Relaxed point defects in In4SeS5 (Pmmn)

Each is one defect in a periodic cell, named by the atoms that it adds and removes. Nearby atoms may have rearranged, and its site needn't be the most stable one. Unless it was free, the lattice is the bulk crystal's, which may come from another functional.

Se in place of one In atom (In23S30Se7, charge -2, atomic moments summing to 0.6 μB), relaxed in r2SCAN+rVV10:
60
Lattice="-7.7594 0 -6.1214 0 -10.2358 -6.1214 -7.7594 -10.2358 6.1214" pbc="T T T"
S -7.7 -9.595 -10.776
In -7.761 -12.692 -9.244
In -7.783 -7.79 -9.079
S -3.916 -10.882 -7.616
S -7.765 -10.816 -7.643
S -7.696 -4.425 -7.608
S -9.751 -7.729 -7.52
S -11.799 -14.638 -7.45
Se -5.82 -7.676 -7.391
In -9.694 -15.497 -6.511
In -9.747 -10.31 -6.101
In -1.931 -10.266 -6.104
In -5.821 -10.172 -6.06
In -5.827 -4.828 -5.895
Se -13.524 -16.284 -4.888
Se -9.684 -12.759 -4.809
S -7.792 -15.882 -4.661
S -11.692 -9.496 -4.715
S -3.779 -5.743 -4.682
S -5.804 -2.503 -4.655
S -5.818 -12.751 -4.594
S -7.795 -9.543 -4.608
S -3.831 -9.522 -4.595
S -7.817 -5.74 -4.597
S -11.085 -15.92 -4.394
In -7.824 -17.839 -3.158
In -11.745 -17.921 -3.123
In -11.653 -12.752 -3.149
In -11.617 -7.653 -3.112
In -3.89 -2.531 -3.069
In -7.814 -13.023 -3.029
In -3.845 -12.944 -3.011
In -7.72 -7.652 -3.036
In -3.894 -7.582 -3.036
S -7.767 -10.93 -1.583
S -3.912 -10.87 -1.578
S -11.6 -10.833 -1.591
S -7.628 -4.358 -1.555
S -9.72 -18.016 -1.527
Se -5.853 -17.804 -1.5
S -11.781 -14.616 -1.52
S -9.704 -7.665 -1.529
S -3.906 -4.479 -1.548
S -7.656 -14.721 -1.329
Se -5.813 -7.652 -1.344
In -9.731 -15.645 -0.403
In -13.561 -9.939 -0.222
In -1.914 -5.361 -0.192
In -5.851 -10.573 0.045
In -9.686 -10.461 0.044
In -5.773 -4.851 0.167
S -7.778 -9.454 1.346
Se -1.952 -2.542 1.321
Se -9.704 -12.863 1.372
S -5.837 -12.811 1.462
S -11.669 -9.596 1.452
S -3.769 -5.664 1.545
S -8.098 -16.087 1.665
In -7.725 -12.775 3.037
S -7.774 -10.836 4.537

Se in place of one S atom (In24S29Se7, charge +2), relaxed in r2SCAN+rVV10:
60
Lattice="-7.7594 0 -6.1214 0 -10.2358 -6.1214 -7.7594 -10.2358 6.1214" pbc="T T T"
S -7.69 -9.083 -11.122
In -7.767 -8.475 -8.795
Se -7.776 -4.398 -8.327
S -7.763 -10.875 -7.672
S -11.746 -14.761 -7.605
S -4.014 -10.885 -7.649
S -9.742 -7.764 -7.477
Se -13.514 -17.98 -7.402
Se -5.711 -7.801 -7.403
In -5.779 -5.292 -6.416
In -1.951 -10.114 -6.312
In -9.723 -15.384 -6.212
In -9.739 -10.293 -6.017
In -5.79 -10.401 -5.902
In -13.583 -15.157 -5.799
S -7.729 -5.596 -4.816
Se -9.706 -12.837 -4.721
S -5.81 -2.546 -4.664
S -11.587 -16.044 -4.57
S -7.799 -15.97 -4.564
S -5.859 -12.816 -4.563
S -3.751 -9.672 -4.562
S -11.711 -9.561 -4.643
S -3.916 -5.824 -4.622
S -7.77 -9.631 -4.505
In -7.724 -7.515 -3.224
In -7.79 -2.602 -3.17
In -11.577 -18.012 -3.077
In -3.82 -12.888 -3.069
In -3.81 -7.732 -3.067
In -11.702 -7.635 -3.082
In -3.907 -2.564 -3.051
In -7.804 -13.071 -2.974
In -11.714 -12.84 -3.048
In -7.711 -17.82 -2.915
S -11.769 -10.837 -1.633
S -9.647 -7.608 -1.592
S -3.97 -4.51 -1.553
S -9.702 -18.019 -1.468
S -11.516 -14.722 -1.482
S -3.807 -10.932 -1.546
S -7.723 -4.451 -1.531
Se -5.84 -7.606 -1.444
S -7.769 -15 -1.294
S -7.78 -11.218 -1.286
In -9.749 -9.927 -0.362
In -1.956 -5.316 -0.269
In -5.766 -10.056 -0.239
In -13.536 -10.477 0.149
In -5.813 -4.899 0.168
In -9.661 -15.166 0.368
Se -9.814 -12.676 1.276
Se -1.971 -2.547 1.271
S -5.754 -12.734 1.36
S -11.477 -9.655 1.474
S -7.744 -9.472 1.466
S -3.796 -5.728 1.494
S -7.733 -16.063 2.195
In -7.734 -11.797 2.518
S -7.799 -11.499 4.917

S in place of one In atom (In23S31Se6, charge +1), loosely relaxed in r2SCAN+rVV10:
60
Lattice="-7.7594 0 -6.1214 0 -10.2358 -6.1214 -7.7594 -10.2358 6.1214" pbc="T T T"
S -7.698 -8.927 -11.029
In -7.731 -8.674 -8.626
S -7.828 -4.487 -7.873
S -11.623 -14.862 -7.631
S -7.793 -10.976 -7.631
S -4.043 -10.834 -7.577
S -9.712 -7.646 -7.551
Se -13.602 -18.008 -7.497
Se -5.807 -7.776 -7.173
In -5.89 -5.096 -6.282
In -9.685 -15.026 -6.16
In -9.886 -9.958 -6.185
In -1.992 -9.925 -6.226
In -5.8 -10.487 -5.723
S -13.379 -15.896 -5.381
S -3.832 -5.673 -4.785
S -5.849 -2.488 -4.758
S -11.545 -16.45 -4.664
Se -9.671 -12.709 -4.709
S -7.88 -9.519 -4.659
S -7.787 -5.606 -4.671
S -7.819 -15.894 -4.619
S -11.723 -9.486 -4.561
S -5.841 -12.826 -4.526
S -3.737 -9.587 -4.453
S -14.774 -16.316 -4.136
In -11.726 -12.571 -3.172
In -7.779 -2.621 -3.217
In -3.907 -2.429 -3.155
In -7.787 -17.819 -3.052
In -7.753 -7.565 -3.14
In -3.796 -7.497 -3.114
In -3.848 -12.946 -2.983
In -11.647 -7.498 -3.011
In -7.788 -13.048 -2.909
In -11.737 -18.333 -2.815
S -11.84 -14.684 -1.825
S -7.712 -10.911 -1.583
S -3.915 -4.418 -1.644
S -9.731 -17.856 -1.464
S -3.954 -10.966 -1.457
S -11.664 -10.866 -1.468
Se -5.79 -7.668 -1.467
S -9.65 -7.601 -1.527
S -7.705 -4.394 -1.548
S -7.711 -14.852 -1.265
In -9.904 -15.049 -0.296
In -9.636 -9.915 -0.258
In -5.819 -5.23 -0.092
In -1.968 -4.877 -0.077
In -5.887 -10.489 0.145
In -13.607 -10.387 0.08
Se -9.726 -12.719 1.269
Se -1.999 -2.402 1.293
S -5.879 -12.747 1.432
S -3.868 -5.684 1.427
S -11.59 -9.71 1.498
S -7.849 -9.509 1.49
In -7.796 -12.662 2.978
S -7.818 -10.87 4.66

S in place of one In atom (In23S31Se6, charge +3), loosely relaxed in r2SCAN+rVV10:
60
Lattice="-7.7594 0 -6.1214 0 -10.2358 -6.1214 -7.7594 -10.2358 6.1214" pbc="T T T"
S -7.829 -9.327 -10.483
S -7.814 -7.627 -9.385
S -9.35 -7.621 -8.02
Se -6.176 -7.56 -7.809
S -11.522 -14.778 -7.704
S -7.771 -4.167 -7.735
S -7.727 -11.016 -7.576
S -4.116 -10.898 -7.609
Se -13.543 -17.842 -7.423
In -2.222 -9.862 -6.323
In -9.616 -15.762 -6.204
In -13.393 -15.169 -6.094
In -5.939 -4.455 -6.026
In -9.615 -10.62 -5.921
In -5.908 -10.74 -5.769
S -4.133 -6.096 -5.088
S -7.739 -9.244 -4.89
Se -9.618 -12.999 -4.658
Se -1.916 -12.566 -4.722
S -11.568 -15.985 -4.603
S -11.592 -9.604 -4.64
S -7.792 -5.526 -4.614
S -5.857 -2.332 -4.574
S -7.737 -16.223 -4.509
S -5.829 -12.992 -4.501
S -3.887 -9.652 -4.512
In -11.757 -17.924 -3.115
In -11.654 -12.696 -3.12
In -7.671 -7.522 -3.109
In -3.798 -7.543 -3.145
In -3.838 -12.778 -3.014
In -11.595 -7.722 -3.047
In -7.778 -2.747 -2.979
In -3.922 -2.577 -3
In -7.735 -12.955 -2.886
S -3.84 -4.657 -1.687
S -11.797 -14.632 -1.608
S -7.67 -10.847 -1.63
S -9.845 -17.831 -1.493
S -3.78 -10.884 -1.471
S -11.661 -10.822 -1.546
S -9.608 -7.772 -1.496
Se -5.71 -7.824 -1.411
S -7.657 -4.613 -1.385
S -7.77 -14.869 -1.291
In -9.63 -10.207 -0.147
In -9.937 -15.183 0.004
In -5.748 -10.49 0.044
In -13.453 -10.037 0.047
In -5.749 -5.468 0.025
In -1.93 -4.65 0.015
Se -9.759 -12.812 1.362
S -5.838 -12.832 1.429
S -3.738 -5.866 1.416
S -7.827 -16.248 1.638
S -7.744 -9.858 1.632
S -11.499 -9.653 1.563
In -7.779 -12.374 3.024
In -7.802 -7.905 3.189
S -7.812 -10.681 4.934

S in place of one In atom (In23S31Se6, charge -1), relaxed in r2SCAN+rVV10:
60
Lattice="-7.7594 0 -6.1214 0 -10.2358 -6.1214 -7.7594 -10.2358 6.1214" pbc="T T T"
S -7.737 -9.497 -10.897
S -7.591 -7.695 -9.95
S -11.596 -14.72 -7.658
S -3.991 -10.909 -7.665
S -7.724 -4.707 -7.743
S -7.751 -10.879 -7.627
Se -13.546 -17.938 -7.49
S -9.689 -7.672 -7.47
Se -5.879 -7.644 -7.257
In -2.032 -10.148 -6.284
In -9.715 -9.882 -6.297
In -5.829 -10.011 -6.118
In -9.69 -15.223 -6.012
In -13.465 -14.973 -5.997
In -5.839 -5.221 -5.978
Se -9.694 -12.77 -4.729
S -5.851 -2.599 -4.681
S -11.648 -16.132 -4.64
S -7.771 -16.108 -4.61
S -5.83 -12.727 -4.589
S -11.631 -9.682 -4.557
S -7.831 -9.681 -4.546
S -3.814 -9.695 -4.493
S -7.86 -5.741 -4.517
S -3.812 -5.742 -4.46
In -11.652 -12.916 -3.072
In -3.823 -12.747 -3.107
In -11.653 -7.716 -3.095
In -7.765 -7.73 -3.063
In -3.927 -2.619 -3.116
In -7.798 -17.975 -2.982
In -7.763 -12.78 -3.018
In -3.734 -7.733 -3.001
In -7.748 -2.565 -3.042
In -11.793 -17.954 -2.921
S -11.715 -14.825 -1.52
S -7.711 -14.722 -1.502
S -9.711 -7.624 -1.499
S -7.713 -4.472 -1.451
S -9.743 -17.945 -1.443
S -11.558 -11.059 -1.444
S -7.748 -10.933 -1.408
Se -5.798 -7.564 -1.401
S -3.939 -4.392 -1.406
S -3.909 -11.065 -1.321
In -13.495 -10.233 -0.107
In -9.691 -9.861 -0.135
In -5.817 -9.927 -0.085
In -1.962 -5.407 -0.14
In -9.776 -15.223 0.012
In -5.833 -4.783 0.251
S -7.705 -16.361 1.029
Se -1.891 -2.542 1.321
Se -9.675 -12.785 1.375
S -5.861 -12.799 1.544
S -11.613 -9.592 1.523
S -7.78 -9.626 1.538
S -3.862 -5.756 1.55
In -7.793 -12.938 3.137
S -7.766 -10.982 4.614

S in place of one In atom (In23S31Se6, charge -3), relaxed in r2SCAN+rVV10:
60
Lattice="-7.7594 0 -6.1214 0 -10.2358 -6.1214 -7.7594 -10.2358 6.1214" pbc="T T T"
S -7.751 -9.44 -10.959
In -7.731 -12.716 -9.196
Se -6.054 -7.689 -7.867
S -3.822 -10.995 -7.682
S -7.799 -10.783 -7.699
S -11.609 -14.477 -7.502
Se -13.598 -17.883 -7.402
S -7.727 -4.246 -7.221
S -9.948 -7.773 -6.68
In -1.748 -10.247 -6.352
In -5.776 -9.898 -6.419
In -5.787 -5.562 -6.351
In -9.656 -15.625 -6.348
In -9.635 -10.298 -5.978
In -9.642 -5.329 -5.901
Se -9.693 -12.81 -4.78
S -3.866 -9.682 -4.814
S -11.539 -16.015 -4.697
S -7.77 -16.037 -4.693
S -5.775 -12.776 -4.667
S -3.921 -5.716 -4.706
S -5.807 -2.615 -4.606
S -7.556 -9.754 -4.525
S -11.691 -9.694 -4.461
S -7.588 -5.815 -4.444
In -3.804 -7.769 -3.313
In -11.621 -17.885 -3.088
In -11.666 -12.753 -3.086
In -7.721 -12.715 -3.127
In -3.858 -12.69 -3.086
In -3.884 -2.694 -3.058
In -7.739 -17.852 -3.007
In -7.674 -7.81 -3.048
In -11.719 -7.726 -3.001
S -1.541 -7.56 -2.494
S -11.592 -14.72 -1.605
S -7.697 -14.671 -1.629
S -3.812 -10.744 -1.565
S -9.705 -17.901 -1.49
S -9.671 -7.729 -1.521
S -7.672 -4.352 -1.452
S -11.686 -10.938 -1.418
S -7.77 -10.922 -1.419
Se -5.663 -7.6 -1.434
S -3.796 -4.576 -1.443
In -5.771 -10.002 -0.094
In -9.62 -15.3 -0.031
In -5.835 -15.155 0.098
In -13.751 -10.605 0.056
In -9.726 -10.165 0.074
In -5.753 -4.849 0.174
Se -9.748 -12.769 1.303
S -5.762 -12.757 1.393
Se -1.916 -2.619 1.36
S -11.68 -9.54 1.471
S -7.724 -9.473 1.464
S -7.73 -15.841 1.597
S -3.911 -5.689 1.752
In -7.719 -13.355 2.827
S -7.699 -11.155 4.321

S in place of one In atom (In23S31Se6, charge +2, atomic moments summing to 0.6 μB), loosely relaxed in r2SCAN+rVV10:
60
Lattice="-7.7594 0 -6.1214 0 -10.2358 -6.1214 -7.7594 -10.2358 6.1214" pbc="T T T"
S -7.952 -9.37 -10.671
S -7.829 -7.636 -9.552
S -9.32 -7.629 -8.128
S -7.793 -4.361 -7.753
S -11.575 -14.748 -7.664
S -7.72 -10.881 -7.654
S -3.989 -10.997 -7.602
Se -13.568 -17.878 -7.446
Se -5.728 -7.606 -7.094
In -2.133 -9.819 -6.392
In -9.68 -15.708 -6.205
In -13.472 -15.256 -6.093
In -5.952 -4.699 -6.079
In -9.644 -10.637 -5.998
In -5.864 -10.413 -5.939
S -4.021 -5.932 -4.86
Se -9.65 -12.992 -4.691
Se -1.901 -12.595 -4.719
S -11.593 -9.588 -4.657
S -7.759 -16.12 -4.564
S -11.646 -16.045 -4.582
S -5.819 -12.854 -4.625
S -7.827 -9.52 -4.611
S -7.815 -5.615 -4.586
S -5.841 -2.444 -4.642
S -3.831 -9.69 -4.546
In -3.885 -12.8 -3.07
In -11.643 -12.677 -3.091
In -11.611 -7.713 -3.054
In -3.798 -7.673 -3.121
In -7.709 -7.58 -3.086
In -3.902 -2.62 -3.064
In -7.684 -12.833 -2.995
In -7.738 -2.666 -2.997
In -11.829 -17.898 -2.938
S -3.828 -4.643 -1.658
S -11.752 -14.633 -1.591
S -9.743 -17.808 -1.516
S -7.709 -10.864 -1.528
S -3.839 -10.902 -1.493
S -11.653 -10.796 -1.522
S -9.648 -7.742 -1.474
S -7.731 -14.762 -1.407
Se -5.737 -7.78 -1.391
S -7.706 -4.514 -1.395
In -9.85 -15.215 -0.064
In -9.679 -10.167 -0.061
In -5.766 -5.338 -0.019
In -5.783 -10.476 0.087
In -13.506 -10.114 0.078
In -1.939 -4.688 0.063
Se -9.717 -12.803 1.341
S -7.92 -16.193 1.498
S -5.828 -12.837 1.463
S -3.803 -5.818 1.456
S -7.778 -9.801 1.636
S -11.598 -9.581 1.601
In -7.766 -12.545 3.055
In -7.767 -7.805 3.093
S -7.775 -10.826 4.866

S in place of one In atom (In23S31Se6, charge -2, atomic moments summing to 0.7 μB), relaxed in r2SCAN+rVV10:
60
Lattice="-7.7594 0 -6.1214 0 -10.2358 -6.1214 -7.7594 -10.2358 6.1214" pbc="T T T"
S -7.817 -9.503 -10.932
In -7.729 -12.715 -9.198
Se -6.064 -7.671 -7.854
S -3.845 -10.994 -7.677
S -7.802 -10.792 -7.685
S -11.621 -14.542 -7.56
Se -13.599 -17.906 -7.384
S -7.693 -4.118 -7.204
S -9.913 -7.742 -6.733
In -1.809 -10.189 -6.387
In -5.797 -9.887 -6.403
In -5.787 -5.533 -6.357
In -9.656 -15.593 -6.349
In -9.637 -10.322 -5.972
In -9.632 -5.256 -5.898
Se -9.687 -12.833 -4.772
S -3.89 -9.685 -4.797
S -7.763 -16.077 -4.713
S -11.54 -16.007 -4.699
S -5.78 -12.785 -4.665
S -3.924 -5.7 -4.692
S -5.802 -2.578 -4.606
S -11.667 -9.699 -4.465
S -7.584 -9.734 -4.523
S -7.588 -5.798 -4.469
In -3.829 -7.757 -3.317
In -11.638 -17.86 -3.084
In -11.669 -12.756 -3.088
In -7.716 -12.728 -3.113
In -3.867 -12.698 -3.081
In -3.887 -2.693 -3.057
In -7.74 -17.831 -2.992
In -7.68 -7.785 -3.042
In -11.696 -7.745 -2.974
S -1.512 -7.596 -2.546
S -11.589 -14.734 -1.616
S -7.699 -14.699 -1.629
S -3.807 -10.76 -1.553
S -9.715 -17.899 -1.482
S -9.659 -7.727 -1.494
S -3.782 -4.582 -1.451
S -7.659 -4.372 -1.471
S -11.683 -10.936 -1.42
S -7.767 -10.908 -1.417
Se -5.665 -7.61 -1.423
In -5.765 -10.034 -0.076
In -9.633 -15.296 -0.03
In -5.821 -15.176 0.085
In -13.709 -10.531 0.08
In -9.713 -10.181 0.083
In -5.747 -4.858 0.17
Se -9.747 -12.77 1.301
S -5.759 -12.764 1.374
Se -1.926 -2.609 1.365
S -11.667 -9.538 1.487
S -7.735 -15.86 1.593
S -7.709 -9.549 1.566
S -3.902 -5.753 1.708
In -7.711 -13.407 2.779
S -7.693 -11.092 4.288
